Relaxed structures from a DFT study of an adlayer of atomic P on Si-terminated IrSi(011) (axes b < a < c)

They can include metastable forms and reference structures, such as a clean host or a free molecule. Learned potentials proposed many of the starting structures, and made any amorphous part.

A slab (Ir48P18Si48), relaxed in rev-vdW-DF2 with the first 48 atoms held:
114
Lattice="13.176 0 0 -5.5698 11.9409 0 0 0 22.5" pbc="T T F"
Si 6.923 2.416 6
Si -0.296 2.818 6
Si 2.237 5.401 6
Si 8.194 5.803 6
Si -2.449 8.386 6
Si 3.507 8.788 6
Si 6.04 11.371 6
Si -1.179 11.774 6
Ir 0.398 0.6 6.788
Ir 4.62 2.107 6.788
Ir 8.888 3.585 6.788
Ir -0.066 5.092 6.788
Ir 4.201 6.571 6.788
Ir 8.423 8.078 6.788
Ir -0.485 9.556 6.788
Ir 3.737 11.063 6.788
Ir 6.696 0.194 7.05
Ir 10.963 1.672 7.05
Ir 2.009 3.179 7.05
Ir 6.277 4.657 7.05
Ir -2.677 6.164 7.05
Ir 1.59 7.643 7.05
Ir 5.812 9.15 7.05
Ir -3.096 10.628 7.05
Si 2.703 0.961 7.837
Si 8.66 1.364 7.837
Si 11.193 3.947 7.837
Si 3.973 4.349 7.837
Si 6.506 6.932 7.837
Si -0.713 7.334 7.837
Si 1.82 9.917 7.837
Si 7.777 10.319 7.837
Si 12.434 0.724 8.916
Si 5.215 1.126 8.916
Si 7.747 3.709 8.916
Si 0.528 4.111 8.916
Si 3.061 6.694 8.916
Si 9.018 7.096 8.916
Si -1.625 9.68 8.916
Si 4.331 10.082 8.916
Ir 10.131 0.415 9.704
Ir 1.222 1.894 9.704
Ir 5.444 3.401 9.704
Ir 9.712 4.879 9.704
Ir 0.758 6.386 9.704
Ir 5.025 7.864 9.704
Ir -3.929 9.371 9.704
Ir 0.339 10.849 9.704
Ir 3.297 0.003 10.028
Ir 7.542 1.541 9.985
Ir -1.359 2.996 10.009
Ir 2.857 4.523 9.973
Ir 7.122 5.972 9.961
Ir 2.453 8.974 10.022
Ir 6.645 10.433 9.952
Ir -1.836 7.492 10.101
Si 3.486 2.317 10.686
Si 9.568 2.663 10.704
Si 4.864 5.646 10.726
Si 0.19 8.615 10.726
Si 2.638 11.277 10.681
Si -1.208 5.28 10.796
Si -4.582 11.597 10.804
Si 7.301 8.244 10.853
Si 6.003 2.521 11.806
Si 1.349 5.484 11.823
Si 3.999 8.024 11.841
Si -0.781 10.972 11.797
Si 5.194 11.451 11.812
Si 0.106 2.015 11.869
Si 8.667 5.121 11.857
Si -3.35 8.461 11.877
Ir 6.71 0.288 12.576
Ir 2.051 3.307 12.6
Ir 8.277 2.686 12.708
Ir 6.376 4.798 12.702
Ir 1.673 7.717 12.729
Ir 3.16 10.152 12.744
Ir 4.033 1.236 12.78
Ir 10.992 1.706 12.786
Ir 3.697 5.721 12.848
Ir -1.03 8.681 12.827
Ir 5.892 9.321 12.765
Ir -2.996 10.725 12.812
Ir -0.638 4.208 12.882
Ir 7.535 11.756 12.941
Ir -2.653 6.292 13.023
Ir 7.884 7.334 13.072
Si 8.985 0.532 13.582
Si 4.39 3.531 13.627
Si 0.936 9.972 13.604
Si 1.796 1.095 13.748
Si 10.246 3.866 13.702
Si -0.218 6.474 13.71
Si 5.561 7.04 13.718
Si 8.495 9.449 13.985
P 5.502 0.775 14.52
P 7.243 3.639 14.555
P 0.961 3.723 14.631
P 2.638 6.762 14.63
P -1.811 9.958 14.626
P 4.428 9.782 14.679
P 11.693 0.786 14.889
P 8.956 6.255 14.86
P 6.707 10.403 15.003
P -2.35 7.074 15.522
P 5.486 2.782 15.596
P 0.038 10.76 15.615
P 9.057 4.206 15.722
P 0.893 5.783 15.663
P 4.419 7.71 15.692
P 4.101 11.839 15.662
P 1.173 1.954 15.808
P -3.293 9.032 15.929

A slab (Ir48P18Si48), relaxed in rev-vdW-DF2 with the first 48 atoms held:
114
Lattice="13.176 0 0 -5.5698 11.9409 0 0 0 22.5" pbc="T T F"
Si 6.923 2.416 6
Si -0.296 2.818 6
Si 2.237 5.401 6
Si 8.194 5.803 6
Si -2.449 8.386 6
Si 3.507 8.788 6
Si 6.04 11.371 6
Si -1.179 11.774 6
Ir 0.398 0.6 6.788
Ir 4.62 2.107 6.788
Ir 8.888 3.585 6.788
Ir -0.066 5.092 6.788
Ir 4.201 6.571 6.788
Ir 8.423 8.078 6.788
Ir -0.485 9.556 6.788
Ir 3.737 11.063 6.788
Ir 6.696 0.194 7.05
Ir 10.963 1.672 7.05
Ir 2.009 3.179 7.05
Ir 6.277 4.657 7.05
Ir -2.677 6.164 7.05
Ir 1.59 7.643 7.05
Ir 5.812 9.15 7.05
Ir -3.096 10.628 7.05
Si 2.703 0.961 7.837
Si 8.66 1.364 7.837
Si 11.193 3.947 7.837
Si 3.973 4.349 7.837
Si 6.506 6.932 7.837
Si -0.713 7.334 7.837
Si 1.82 9.917 7.837
Si 7.777 10.319 7.837
Si 12.434 0.724 8.916
Si 5.215 1.126 8.916
Si 7.747 3.709 8.916
Si 0.528 4.111 8.916
Si 3.061 6.694 8.916
Si 9.018 7.096 8.916
Si -1.625 9.68 8.916
Si 4.331 10.082 8.916
Ir 10.131 0.415 9.704
Ir 1.222 1.894 9.704
Ir 5.444 3.401 9.704
Ir 9.712 4.879 9.704
Ir 0.758 6.386 9.704
Ir 5.025 7.864 9.704
Ir -3.929 9.371 9.704
Ir 0.339 10.849 9.704
Ir 7.52 1.494 9.932
Ir 6.647 10.445 9.941
Ir -1.373 2.983 9.987
Ir 2.858 4.513 10.032
Ir 7.14 5.995 10.001
Ir -1.833 7.518 10.048
Ir 2.449 8.966 10.03
Ir 3.311 0.005 10.058
Si -1.193 5.309 10.671
Si 4.869 5.65 10.726
Si 0.203 8.613 10.714
Si 2.614 11.272 10.721
Si 3.489 2.309 10.761
Si 9.477 2.658 10.789
Si 7.332 8.267 10.813
Si -4.541 11.564 10.786
Si 0.217 1.966 11.827
Si 6.086 2.464 11.807
Si 3.915 8.01 11.846
Si -0.759 10.974 11.842
Si 5.155 11.419 11.789
Si 8.677 5.041 11.86
Si 1.386 5.476 11.854
Si -3.365 8.443 11.86
Ir -0.576 4.086 12.608
Ir 6.317 4.665 12.617
Ir 6.808 0.369 12.688
Ir 11.037 1.711 12.654
Ir -2.587 6.256 12.717
Ir 5.873 9.262 12.654
Ir 4.049 1.14 12.82
Ir 2.13 3.296 12.807
Ir -0.992 8.689 12.785
Ir 3.159 10.16 12.801
Ir 3.691 5.737 12.864
Ir 7.847 7.168 12.944
Ir 1.656 7.682 12.883
Ir 7.502 11.699 12.901
Ir 8.488 2.869 13.019
Ir -3.064 10.61 12.971
Si 9.067 0.584 13.626
Si 4.411 3.495 13.636
Si -0.31 6.438 13.628
Si 1.784 1.002 13.739
Si 10.502 3.935 13.713
Si 5.537 7.057 13.683
Si 0.929 9.978 13.653
Si 8.666 9.067 14.121
P 5.523 0.813 14.601
P 11.872 0.84 14.633
P 0.627 3.676 14.582
P 4.576 9.808 14.638
P 7.231 3.918 14.656
P -1.825 9.684 14.716
P 2.732 6.785 14.762
P 6.933 10.237 14.794
P 9.979 6.346 14.949
P 7.771 6.114 15.248
P 4.459 11.884 15.639
P 0.577 1.73 15.664
P 5.404 2.885 15.651
P 4.574 7.807 15.676
P -0.004 10.718 15.666
P -0.115 5.479 15.779
P 10.947 4.631 15.97
P -3.22 8.399 15.958

A slab (Ir48P20Si48), relaxed in rev-vdW-DF2 with the first 48 atoms held:
116
Lattice="13.176 0 0 -5.5698 11.9409 0 0 0 22.5" pbc="T T F"
Si 6.923 2.416 6
Si -0.296 2.818 6
Si 2.237 5.401 6
Si 8.194 5.803 6
Si -2.449 8.386 6
Si 3.507 8.788 6
Si 6.04 11.371 6
Si -1.179 11.774 6
Ir 0.398 0.6 6.788
Ir 4.62 2.107 6.788
Ir 8.888 3.585 6.788
Ir -0.066 5.092 6.788
Ir 4.201 6.571 6.788
Ir 8.423 8.078 6.788
Ir -0.485 9.556 6.788
Ir 3.737 11.063 6.788
Ir 6.696 0.194 7.05
Ir 10.963 1.672 7.05
Ir 2.009 3.179 7.05
Ir 6.277 4.657 7.05
Ir -2.677 6.164 7.05
Ir 1.59 7.643 7.05
Ir 5.812 9.15 7.05
Ir -3.096 10.628 7.05
Si 2.703 0.961 7.837
Si 8.66 1.364 7.837
Si 11.193 3.947 7.837
Si 3.973 4.349 7.837
Si 6.506 6.932 7.837
Si -0.713 7.334 7.837
Si 1.82 9.917 7.837
Si 7.777 10.319 7.837
Si 12.434 0.724 8.916
Si 5.215 1.126 8.916
Si 7.747 3.709 8.916
Si 0.528 4.111 8.916
Si 3.061 6.694 8.916
Si 9.018 7.096 8.916
Si -1.625 9.68 8.916
Si 4.331 10.082 8.916
Ir 10.131 0.415 9.704
Ir 1.222 1.894 9.704
Ir 5.444 3.401 9.704
Ir 9.712 4.879 9.704
Ir 0.758 6.386 9.704
Ir 5.025 7.864 9.704
Ir -3.929 9.371 9.704
Ir 0.339 10.849 9.704
Ir 2.423 8.937 9.924
Ir 7.528 1.516 10.009
Ir 11.787 2.954 9.985
Ir 2.826 4.491 9.995
Ir 7.128 5.964 10
Ir -1.839 7.498 9.974
Ir 6.656 10.479 9.97
Ir -2.249 11.928 10.049
Si -1.199 5.284 10.645
Si 3.492 2.288 10.719
Si 9.517 2.642 10.733
Si 4.853 5.602 10.673
Si 7.317 8.266 10.67
Si 0.171 8.602 10.72
Si 2.608 11.243 10.681
Si -4.529 11.581 10.734
Si 3.807 7.876 11.738
Si 0.042 1.935 11.803
Si 1.23 5.319 11.841
Si -3.391 8.376 11.794
Si 5.095 11.318 11.788
Si 6.026 2.346 11.859
Si 8.534 4.912 11.868
Si -0.789 10.909 11.885
Ir 5.834 9.125 12.517
Ir 6.202 4.606 12.622
Ir 3.494 5.687 12.633
Ir -2.696 6.186 12.601
Ir 1.442 7.58 12.569
Ir 3.172 9.977 12.644
Ir 6.747 0.141 12.713
Ir 1.981 3.142 12.672
Ir -0.711 4.068 12.662
Ir 7.828 7.108 12.725
Ir 4.046 1.124 12.757
Ir 10.871 1.544 12.756
Ir 8.323 2.679 12.848
Ir -1.067 8.693 12.81
Ir -3.143 10.549 12.794
Ir 7.415 11.705 12.835
Si 5.552 6.869 13.439
Si 4.223 3.511 13.503
Si -0.382 6.374 13.627
Si 8.067 9.423 13.616
Si 9.043 0.244 13.673
Si 1.786 0.865 13.652
Si 10.245 3.971 13.651
Si 0.958 9.776 13.672
P 11.975 0.956 14.735
P -2.892 7.221 14.702
P 3.524 8.852 14.717
P -2.274 9.423 14.722
P -0.514 3.13 14.806
P 5.622 9.779 14.821
P 3.828 6.626 14.866
P 6.743 0.826 14.966
P 6.353 4.353 15.011
P 1.659 3.481 15.081
P 8.099 6.9 15.139
P 4.242 1.263 15.155
P 7.811 2.736 15.238
P 4.479 3.401 15.795
P 7.548 9.006 15.837
P 2.036 1.368 15.863
P 10.992 4.169 15.928
P -1.237 6.225 15.872
P 1.843 9.743 15.893
P 2.886 11.737 15.972

A slab (Ir48P20Si48), relaxed in rev-vdW-DF2 with the first 48 atoms held:
116
Lattice="13.176 0 0 -5.5698 11.9409 0 0 0 22.5" pbc="T T F"
Si 6.923 2.416 6
Si -0.296 2.818 6
Si 2.237 5.401 6
Si 8.194 5.803 6
Si -2.449 8.386 6
Si 3.507 8.788 6
Si 6.04 11.371 6
Si -1.179 11.774 6
Ir 0.398 0.6 6.788
Ir 4.62 2.107 6.788
Ir 8.888 3.585 6.788
Ir -0.066 5.092 6.788
Ir 4.201 6.571 6.788
Ir 8.423 8.078 6.788
Ir -0.485 9.556 6.788
Ir 3.737 11.063 6.788
Ir 6.696 0.194 7.05
Ir 10.963 1.672 7.05
Ir 2.009 3.179 7.05
Ir 6.277 4.657 7.05
Ir -2.677 6.164 7.05
Ir 1.59 7.643 7.05
Ir 5.812 9.15 7.05
Ir -3.096 10.628 7.05
Si 2.703 0.961 7.837
Si 8.66 1.364 7.837
Si 11.193 3.947 7.837
Si 3.973 4.349 7.837
Si 6.506 6.932 7.837
Si -0.713 7.334 7.837
Si 1.82 9.917 7.837
Si 7.777 10.319 7.837
Si 12.434 0.724 8.916
Si 5.215 1.126 8.916
Si 7.747 3.709 8.916
Si 0.528 4.111 8.916
Si 3.061 6.694 8.916
Si 9.018 7.096 8.916
Si -1.625 9.68 8.916
Si 4.331 10.082 8.916
Ir 10.131 0.415 9.704
Ir 1.222 1.894 9.704
Ir 5.444 3.401 9.704
Ir 9.712 4.879 9.704
Ir 0.758 6.386 9.704
Ir 5.025 7.864 9.704
Ir -3.929 9.371 9.704
Ir 0.339 10.849 9.704
Ir 7.525 1.495 9.945
Ir 2.835 4.482 9.944
Ir -1.847 7.474 9.917
Ir 6.637 10.443 9.943
Ir 3.311 0.001 10.018
Ir -1.384 2.982 10.007
Ir 7.112 5.969 9.993
Ir 2.425 8.956 10.016
Si 3.532 2.3 10.667
Si -1.169 5.291 10.668
Si 7.312 8.26 10.697
Si 2.634 11.261 10.682
Si 4.776 5.639 10.808
Si 0.097 8.624 10.79
Si -4.604 11.597 10.82
Si 9.447 2.665 10.868
Si 0.115 1.978 11.811
Si 6.166 2.434 11.812
Si 1.413 5.403 11.81
Si 3.938 7.981 11.828
Si -3.303 8.418 11.767
Si -0.726 10.965 11.82
Si 5.24 11.399 11.813
Si 8.659 5.015 11.857
Ir 10.973 1.709 12.641
Ir 2.138 3.21 12.6
Ir 6.299 4.693 12.604
Ir -2.528 6.281 12.589
Ir -3.076 10.657 12.644
Ir 6.84 0.279 12.674
Ir 4.157 1.19 12.73
Ir -0.552 4.146 12.701
Ir 1.597 7.65 12.669
Ir 5.938 9.228 12.66
Ir 3.249 10.153 12.737
Ir 7.932 7.168 12.759
Ir -0.978 8.831 13.077
Ir 3.719 5.893 13.193
Ir 7.522 11.847 13.216
Ir 8.482 2.999 13.328
Si 9.11 0.535 13.504
Si 4.431 3.497 13.472
Si -0.253 6.429 13.618
Si 8.245 9.437 13.553
Si 1.936 0.958 13.666
Si 5.722 6.965 13.682
Si 1.01 9.926 13.663
Si 10.433 4.218 13.832
P -2.391 7.481 14.671
P 11.883 1.238 14.783
P 7.101 4.313 14.811
P 2.52 7.216 14.791
P -2.128 10.136 14.766
P -0.304 3.31 14.87
P 6.791 0.364 15.041
P 4.345 0.455 14.959
P 2.062 3.274 14.976
P 5.857 9.283 15.035
P 3.418 9.401 14.953
P 8.046 6.39 15.092
P 3.841 4.553 15.392
P 7.648 10.534 15.437
P 8.614 1.567 15.458
P -0.782 6.394 15.848
P 2.408 1.254 15.947
P 6.072 7.214 15.935
P 1.485 10.245 15.944
P -1.831 4.416 16.071

A slab (Ir48P20Si48), relaxed in rev-vdW-DF2 with the first 48 atoms held:
116
Lattice="13.176 0 0 -5.5698 11.9409 0 0 0 22.5" pbc="T T F"
Si 6.923 2.416 6
Si -0.296 2.818 6
Si 2.237 5.401 6
Si 8.194 5.803 6
Si -2.449 8.386 6
Si 3.507 8.788 6
Si 6.04 11.371 6
Si -1.179 11.774 6
Ir 0.398 0.6 6.788
Ir 4.62 2.107 6.788
Ir 8.888 3.585 6.788
Ir -0.066 5.092 6.788
Ir 4.201 6.571 6.788
Ir 8.423 8.078 6.788
Ir -0.485 9.556 6.788
Ir 3.737 11.063 6.788
Ir 6.696 0.194 7.05
Ir 10.963 1.672 7.05
Ir 2.009 3.179 7.05
Ir 6.277 4.657 7.05
Ir -2.677 6.164 7.05
Ir 1.59 7.643 7.05
Ir 5.812 9.15 7.05
Ir -3.096 10.628 7.05
Si 2.703 0.961 7.837
Si 8.66 1.364 7.837
Si 11.193 3.947 7.837
Si 3.973 4.349 7.837
Si 6.506 6.932 7.837
Si -0.713 7.334 7.837
Si 1.82 9.917 7.837
Si 7.777 10.319 7.837
Si 12.434 0.724 8.916
Si 5.215 1.126 8.916
Si 7.747 3.709 8.916
Si 0.528 4.111 8.916
Si 3.061 6.694 8.916
Si 9.018 7.096 8.916
Si -1.625 9.68 8.916
Si 4.331 10.082 8.916
Ir 10.131 0.415 9.704
Ir 1.222 1.894 9.704
Ir 5.444 3.401 9.704
Ir 9.712 4.879 9.704
Ir 0.758 6.386 9.704
Ir 5.025 7.864 9.704
Ir -3.929 9.371 9.704
Ir 0.339 10.849 9.704
Ir 7.11 5.957 9.901
Ir -2.262 11.927 9.901
Ir 7.534 1.537 9.988
Ir -1.37 2.984 10.017
Ir 2.841 4.484 9.958
Ir -1.84 7.507 9.988
Ir 2.433 8.955 10.015
Ir 6.645 10.455 9.959
Si 9.545 2.645 10.726
Si -1.185 5.28 10.702
Si 4.838 5.628 10.697
Si 0.172 8.616 10.727
Si 2.618 11.251 10.701
Si -4.535 11.599 10.699
Si 3.553 2.207 10.805
Si 7.356 8.177 10.806
Si 0.022 1.931 11.818
Si 8.508 5.027 11.826
Si 1.299 5.444 11.803
Si 3.826 7.902 11.817
Si -0.867 10.998 11.825
Si 5.102 11.415 11.804
Si 5.976 2.457 11.861
Si -3.396 8.426 11.859
Ir 6.671 0.205 12.532
Ir 1.986 3.099 12.454
Ir 6.229 4.838 12.527
Ir -2.702 6.175 12.534
Ir 5.789 9.069 12.454
Ir -3.144 10.807 12.529
Ir 8.207 2.722 12.695
Ir -1.166 8.693 12.695
Ir 10.945 1.741 12.76
Ir -0.587 4.263 12.827
Ir 3.511 5.633 12.776
Ir 1.572 7.71 12.758
Ir 3.216 10.232 12.827
Ir 7.314 11.604 12.777
Ir 4.157 1.379 13.246
Ir 7.959 7.349 13.247
Si 8.903 0.568 13.614
Si 1.726 0.93 13.604
Si 10.271 3.953 13.572
Si -0.469 6.539 13.614
Si 5.53 6.9 13.604
Si 0.897 9.924 13.571
Si 4.552 3.673 13.752
Si 8.354 9.643 13.752
P 0.928 3.599 14.49
P 4.729 9.569 14.49
P 5.789 0.485 14.725
P 9.591 6.455 14.725
P 2.509 5.162 14.871
P 6.311 11.132 14.872
P 11.149 1.346 15.137
P 7.996 2.961 15.08
P 1.778 7.316 15.136
P -1.377 8.931 15.08
P 3.496 1.77 15.685
P 9.632 4.377 15.702
P 7.298 7.739 15.685
P 0.26 10.347 15.7
P 9.002 1.032 15.833
P 1.269 1.756 15.761
P -0.37 7.002 15.833
P 5.071 7.727 15.762
P 4.074 3.95 15.991
P 7.876 9.92 15.991

A slab (Ir48P20Si48), relaxed in rev-vdW-DF2 with the first 48 atoms held:
116
Lattice="13.176 0 0 -5.5698 11.9409 0 0 0 22.5" pbc="T T F"
Si 6.923 2.416 6
Si -0.296 2.818 6
Si 2.237 5.401 6
Si 8.194 5.803 6
Si -2.449 8.386 6
Si 3.507 8.788 6
Si 6.04 11.371 6
Si -1.179 11.774 6
Ir 0.398 0.6 6.788
Ir 4.62 2.107 6.788
Ir 8.888 3.585 6.788
Ir -0.066 5.092 6.788
Ir 4.201 6.571 6.788
Ir 8.423 8.078 6.788
Ir -0.485 9.556 6.788
Ir 3.737 11.063 6.788
Ir 6.696 0.194 7.05
Ir 10.963 1.672 7.05
Ir 2.009 3.179 7.05
Ir 6.277 4.657 7.05
Ir -2.677 6.164 7.05
Ir 1.59 7.643 7.05
Ir 5.812 9.15 7.05
Ir -3.096 10.628 7.05
Si 2.703 0.961 7.837
Si 8.66 1.364 7.837
Si 11.193 3.947 7.837
Si 3.973 4.349 7.837
Si 6.506 6.932 7.837
Si -0.713 7.334 7.837
Si 1.82 9.917 7.837
Si 7.777 10.319 7.837
Si 12.434 0.724 8.916
Si 5.215 1.126 8.916
Si 7.747 3.709 8.916
Si 0.528 4.111 8.916
Si 3.061 6.694 8.916
Si 9.018 7.096 8.916
Si -1.625 9.68 8.916
Si 4.331 10.082 8.916
Ir 10.131 0.415 9.704
Ir 1.222 1.894 9.704
Ir 5.444 3.401 9.704
Ir 9.712 4.879 9.704
Ir 0.758 6.386 9.704
Ir 5.025 7.864 9.704
Ir -3.929 9.371 9.704
Ir 0.339 10.849 9.704
Ir -1.36 2.983 9.927
Ir 7.133 5.972 9.947
Ir 6.637 10.447 9.931
Ir 7.523 1.497 10.016
Ir 2.841 4.513 10.044
Ir -1.84 7.496 9.953
Ir 2.426 8.941 9.969
Ir -2.272 11.935 10.012
Si 3.466 2.309 10.682
Si 9.52 2.66 10.663
Si -1.193 5.25 10.732
Si 4.877 5.626 10.687
Si 7.321 8.267 10.67
Si 0.142 8.614 10.66
Si 2.619 11.217 10.712
Si -4.598 11.58 10.86
Si 0.132 2.008 11.843
Si 8.57 4.916 11.821
Si 3.848 7.934 11.81
Si -3.364 8.394 11.823
Si -0.86 10.915 11.816
Si 5.131 11.261 11.772
Si 6.062 2.369 11.856
Si 1.272 5.28 11.857
Ir 10.94 1.614 12.399
Ir -2.622 6.13 12.507
Ir 6.291 4.665 12.574
Ir 1.516 7.543 12.566
Ir 5.865 9.1 12.609
Ir 6.717 0.149 12.707
Ir 4.083 1.142 12.662
Ir 3.61 5.651 12.733
Ir 7.913 7.124 12.682
Ir -1.127 8.634 12.727
Ir -3.162 10.707 12.748
Ir 8.343 2.634 12.776
Ir 2.088 3.18 12.849
Ir -0.637 4.11 12.84
Ir 3.163 10.078 12.78
Ir 7.344 11.714 13.15
Si 0.857 9.825 13.402
Si 9.07 0.423 13.495
Si 4.46 3.456 13.533
Si 10.229 3.995 13.529
Si 5.547 6.914 13.489
Si -0.489 6.406 13.585
Si 8.249 9.397 13.622
Si 1.742 0.957 13.655
P 11.61 1.192 14.556
P 6.777 5.638 14.839
P 1.842 7.33 14.826
P 6.214 10.025 14.774
P 4.317 0.943 14.977
P 8.624 6.976 14.976
P 6.442 0.261 15.073
P -1.135 8.831 15.118
P -0.885 3.239 15.174
P 2.203 3.769 15.195
P 3.332 5.74 15.183
P 2.765 9.375 15.177
P -2.916 11.476 15.197
P 8.6 2.536 15.265
P 9.716 0.628 15.696
P 4.322 3.037 15.815
P 10.233 4.005 15.789
P -0.097 6.957 15.837
P 8.017 8.979 15.831
P 0.672 10.091 15.896

A slab (Ir48P24Si48), relaxed in rev-vdW-DF2 with the first 48 atoms held:
120
Lattice="13.176 0 0 -5.5698 11.9409 0 0 0 22.5" pbc="T T F"
Si 6.923 2.416 6
Si -0.296 2.818 6
Si 2.237 5.401 6
Si 8.194 5.803 6
Si -2.449 8.386 6
Si 3.507 8.788 6
Si 6.04 11.371 6
Si -1.179 11.774 6
Ir 0.398 0.6 6.788
Ir 4.62 2.107 6.788
Ir 8.888 3.585 6.788
Ir -0.066 5.092 6.788
Ir 4.201 6.571 6.788
Ir 8.423 8.078 6.788
Ir -0.485 9.556 6.788
Ir 3.737 11.063 6.788
Ir 6.696 0.194 7.05
Ir 10.963 1.672 7.05
Ir 2.009 3.179 7.05
Ir 6.277 4.657 7.05
Ir -2.677 6.164 7.05
Ir 1.59 7.643 7.05
Ir 5.812 9.15 7.05
Ir -3.096 10.628 7.05
Si 2.703 0.961 7.837
Si 8.66 1.364 7.837
Si 11.193 3.947 7.837
Si 3.973 4.349 7.837
Si 6.506 6.932 7.837
Si -0.713 7.334 7.837
Si 1.82 9.917 7.837
Si 7.777 10.319 7.837
Si 12.434 0.724 8.916
Si 5.215 1.126 8.916
Si 7.747 3.709 8.916
Si 0.528 4.111 8.916
Si 3.061 6.694 8.916
Si 9.018 7.096 8.916
Si -1.625 9.68 8.916
Si 4.331 10.082 8.916
Ir 10.131 0.415 9.704
Ir 1.222 1.894 9.704
Ir 5.444 3.401 9.704
Ir 9.712 4.879 9.704
Ir 0.758 6.386 9.704
Ir 5.025 7.864 9.704
Ir -3.929 9.371 9.704
Ir 0.339 10.849 9.704
Ir 7.516 1.499 9.976
Ir -1.381 2.966 9.978
Ir 2.834 4.505 10.011
Ir 7.125 5.961 10.016
Ir -1.856 7.47 9.977
Ir 2.422 8.937 9.977
Ir 6.637 10.476 10.012
Ir -2.248 11.932 10.017
Si 3.49 2.314 10.651
Si 9.494 2.641 10.696
Si -1.176 5.246 10.691
Si 4.863 5.623 10.68
Si 7.293 8.284 10.651
Si 0.122 8.612 10.694
Si 2.628 11.216 10.692
Si -4.511 11.595 10.679
Si 0.075 1.989 11.822
Si 6.025 2.442 11.841
Si 8.511 4.892 11.819
Si 1.283 5.304 11.821
Si 3.878 7.96 11.822
Si -3.349 8.412 11.841
Si -0.862 10.863 11.819
Si 5.086 11.274 11.821
Ir 6.676 0.135 12.581
Ir 10.924 1.622 12.592
Ir -2.697 6.105 12.582
Ir 1.551 7.594 12.592
Ir 4.054 1.147 12.65
Ir 2.042 3.171 12.723
Ir 3.566 5.627 12.686
Ir 7.857 7.117 12.651
Ir 5.846 9.141 12.723
Ir 7.37 11.598 12.687
Ir 8.27 2.626 12.818
Ir -0.676 4.122 12.81
Ir 6.29 4.718 12.822
Ir -1.105 8.594 12.817
Ir 3.127 10.094 12.81
Ir -3.082 10.69 12.823
Si 9.044 0.406 13.524
Si 1.69 0.944 13.473
Si 4.374 3.453 13.517
Si 10.168 3.888 13.519
Si -0.33 6.376 13.524
Si 5.494 6.915 13.472
Si 8.179 9.424 13.518
Si 0.795 9.857 13.517
P 6.461 0.401 14.855
P 4.308 0.957 14.948
P 11.275 1.525 14.861
P -2.911 6.372 14.855
P 8.112 6.927 14.949
P 1.901 7.496 14.861
P 2.032 3.402 15.1
P 3.291 5.753 15.053
P 5.834 9.37 15.098
P 7.096 11.724 15.055
P 7.804 2.244 15.214
P -0.87 3.547 15.217
P 6.689 5.123 15.185
P -1.569 8.218 15.212
P 2.933 9.517 15.22
P -2.682 11.096 15.187
P 9.407 0.727 15.837
P 1.405 0.884 15.798
P 4.178 3.013 15.823
P 10.258 4.356 15.837
P 0.033 6.7 15.836
P 5.205 6.852 15.796
P 7.979 8.984 15.823
P 0.884 10.325 15.835

A slab (Ir48P24Si48), relaxed in rev-vdW-DF2 with the first 48 atoms held:
120
Lattice="13.176 0 0 -5.5698 11.9409 0 0 0 22.5" pbc="T T F"
Si 6.923 2.416 6
Si -0.296 2.818 6
Si 2.237 5.401 6
Si 8.194 5.803 6
Si -2.449 8.386 6
Si 3.507 8.788 6
Si 6.04 11.371 6
Si -1.179 11.774 6
Ir 0.398 0.6 6.788
Ir 4.62 2.107 6.788
Ir 8.888 3.585 6.788
Ir -0.066 5.092 6.788
Ir 4.201 6.571 6.788
Ir 8.423 8.078 6.788
Ir -0.485 9.556 6.788
Ir 3.737 11.063 6.788
Ir 6.696 0.194 7.05
Ir 10.963 1.672 7.05
Ir 2.009 3.179 7.05
Ir 6.277 4.657 7.05
Ir -2.677 6.164 7.05
Ir 1.59 7.643 7.05
Ir 5.812 9.15 7.05
Ir -3.096 10.628 7.05
Si 2.703 0.961 7.837
Si 8.66 1.364 7.837
Si 11.193 3.947 7.837
Si 3.973 4.349 7.837
Si 6.506 6.932 7.837
Si -0.713 7.334 7.837
Si 1.82 9.917 7.837
Si 7.777 10.319 7.837
Si 12.434 0.724 8.916
Si 5.215 1.126 8.916
Si 7.747 3.709 8.916
Si 0.528 4.111 8.916
Si 3.061 6.694 8.916
Si 9.018 7.096 8.916
Si -1.625 9.68 8.916
Si 4.331 10.082 8.916
Ir 10.131 0.415 9.704
Ir 1.222 1.894 9.704
Ir 5.444 3.401 9.704
Ir 9.712 4.879 9.704
Ir 0.758 6.386 9.704
Ir 5.025 7.864 9.704
Ir -3.929 9.371 9.704
Ir 0.339 10.849 9.704
Ir 7.514 1.512 9.979
Ir -1.366 2.967 9.988
Ir 2.835 4.487 10.005
Ir 7.118 5.953 10.002
Ir -1.859 7.482 9.979
Ir 2.437 8.937 9.988
Ir 6.638 10.457 10.005
Ir -2.255 11.924 10.002
Si -1.212 5.278 10.633
Si 2.591 11.249 10.633
Si 3.486 2.279 10.68
Si 9.518 2.646 10.659
Si 4.849 5.613 10.686
Si 7.289 8.25 10.68
Si 0.145 8.616 10.659
Si -4.524 11.583 10.686
Si 0.058 1.883 11.835
Si 5.954 2.336 11.831
Si 8.505 4.895 11.838
Si 1.297 5.277 11.81
Si 3.861 7.853 11.835
Si -3.419 8.306 11.831
Si -0.868 10.866 11.838
Si 5.101 11.248 11.81
Ir 6.655 0.108 12.65
Ir 10.902 1.601 12.58
Ir -0.679 4.059 12.632
Ir -2.718 6.078 12.65
Ir 1.529 7.572 12.58
Ir 3.124 10.03 12.632
Ir 4.029 1.109 12.705
Ir 8.238 2.621 12.706
Ir 1.964 3.084 12.69
Ir 6.213 4.578 12.666
Ir 3.545 5.602 12.713
Ir 7.832 7.08 12.705
Ir -1.135 8.592 12.705
Ir 5.767 9.055 12.69
Ir -3.16 10.548 12.666
Ir 7.348 11.572 12.713
Si 8.943 0.42 13.387
Si -0.43 6.391 13.387
Si 1.767 0.8 13.543
Si 4.246 3.425 13.533
Si 10.227 3.806 13.524
Si 5.571 6.771 13.543
Si 8.049 9.396 13.533
Si 0.854 9.776 13.524
P 11.078 1.361 14.884
P 1.706 7.332 14.883
P 6.565 0.584 14.988
P -0.376 4.064 14.955
P 6.449 4.227 15.036
P -2.808 6.555 14.988
P 3.427 10.034 14.955
P -2.924 10.198 15.036
P 4.461 1.104 15.085
P 7.791 2.508 15.091
P 1.62 3.158 15.058
P 3.36 5.918 15.113
P 8.264 7.075 15.085
P -1.582 8.478 15.091
P 5.423 9.128 15.058
P 7.163 11.889 15.113
P 9.218 0.257 15.697
P -0.154 6.228 15.697
P 1.411 1.036 15.802
P 4.554 3.251 15.808
P 10.776 3.427 15.814
P 5.214 7.007 15.802
P 8.357 9.222 15.808
P 1.403 9.397 15.814
